Relaxed surfaces of Hf2SrYN4 (Imma)

Miller indices refer to the conventional cell with roughly a = 6.8 Å, b = 6.7 Å, c = 9.5 Å. A slab's termination, or an adsorbate's site, needn't be the most stable one. Unless it was free, the lattice is the bulk crystal's, which may come from another functional.

A (110) slab (12 Hf, 24 N, 6 Sr and 6 Y atoms), relaxed in r2SCAN:
48
Lattice="6.7379 0 0 0 6.7379 0 0 0 27.6089" pbc="T T F"
Sr 1.726 1.719 7.453
N 6.564 6.724 7.758
N 3.601 3.443 7.938
Y 1.73 5.09 7.894
N 3.582 6.736 7.936
N 6.632 3.441 8.026
Hf 5.096 5.106 8.046
Hf 5.096 1.751 8.08
N 5.064 1.888 10.134
N 5.051 4.971 10.079
N 1.787 4.948 10.204
Sr 0.096 0.074 10.278
Y 3.373 0.085 10.277
N 1.789 1.939 10.31
Hf 0.171 3.411 10.252
Hf 3.388 3.427 10.258
N 3.306 3.428 12.435
N 0.25 3.427 12.515
Hf 1.789 1.795 12.647
Y 5.158 1.787 12.64
Sr 5.158 5.153 12.614
N 3.33 0.152 12.698
Hf 1.789 5.178 12.674
N 0.272 0.152 12.783
N 1.783 1.664 14.826
Hf 3.496 0.147 14.935
N 1.784 5.343 14.911
Hf 0.14 0.147 14.962
Y 0.149 3.516 14.969
Sr 3.521 3.516 14.994
N 5.247 1.686 15.094
N 5.246 5.368 15.174
N 6.734 0.147 17.299
Sr 1.862 1.84 17.331
Y 1.851 5.301 17.332
N 3.726 0.149 17.405
Hf 5.262 1.765 17.357
Hf 5.247 5.286 17.351
N 0.048 3.609 17.475
N 3.702 3.622 17.529
Hf 0.185 3.578 19.529
N 5.233 2.041 19.583
Hf 3.568 3.578 19.563
Y 3.584 0.205 19.715
N 1.938 5.091 19.672
N 5.231 5.073 19.671
N 1.949 2.11 19.851
Sr 0.217 0.21 20.156

A (001) slab (12 Hf, 24 N, 6 Sr and 6 Y atoms), relaxed in r2SCAN with the first 16 atoms held:
48
Lattice="6.6657 0 0 0 6.8093 0 0 0 27.5386" pbc="T T F"
N 0.105 3.405 12.464
N 3.228 3.405 12.464
Hf 1.666 1.702 12.599
Y 4.999 1.702 12.599
Hf 1.666 5.107 12.599
Y 4.999 5.107 12.599
N 0.105 0 12.734
N 3.228 0 12.734
N 1.666 1.487 14.889
N 1.666 5.322 14.889
Hf 0 0 14.981
Hf 3.333 0 14.981
Sr 0 3.405 14.981
Sr 3.333 3.405 14.981
N 4.999 1.487 15.074
N 4.999 5.322 15.074
N 3.474 0 7.755
N 6.524 0 7.755
Y 1.666 1.706 7.83
Y 1.666 5.104 7.83
N 3.449 3.405 7.913
N 6.55 3.405 7.913
Hf 4.999 1.71 8.012
Hf 4.999 5.1 8.012
N 4.999 1.905 10.073
N 4.999 4.904 10.073
N 1.666 1.93 10.212
Hf 0.043 3.405 10.233
Hf 3.29 3.405 10.233
N 1.666 4.879 10.212
Sr 0.029 0 10.257
Sr 3.303 0 10.257
N 3.456 0 17.312
N 6.543 0 17.312
Y 1.666 1.648 17.346
Y 1.666 5.161 17.346
Hf 4.999 1.614 17.372
Hf 4.999 5.195 17.372
N 3.42 3.405 17.483
N 6.579 3.405 17.483
N 4.999 1.92 19.542
Hf 0.003 3.405 19.517
Hf 3.33 3.405 19.517
N 4.999 4.889 19.542
N 1.666 1.953 19.657
N 1.666 4.856 19.657
Sr 3.334 0 20.06
Sr 6.665 0 20.06
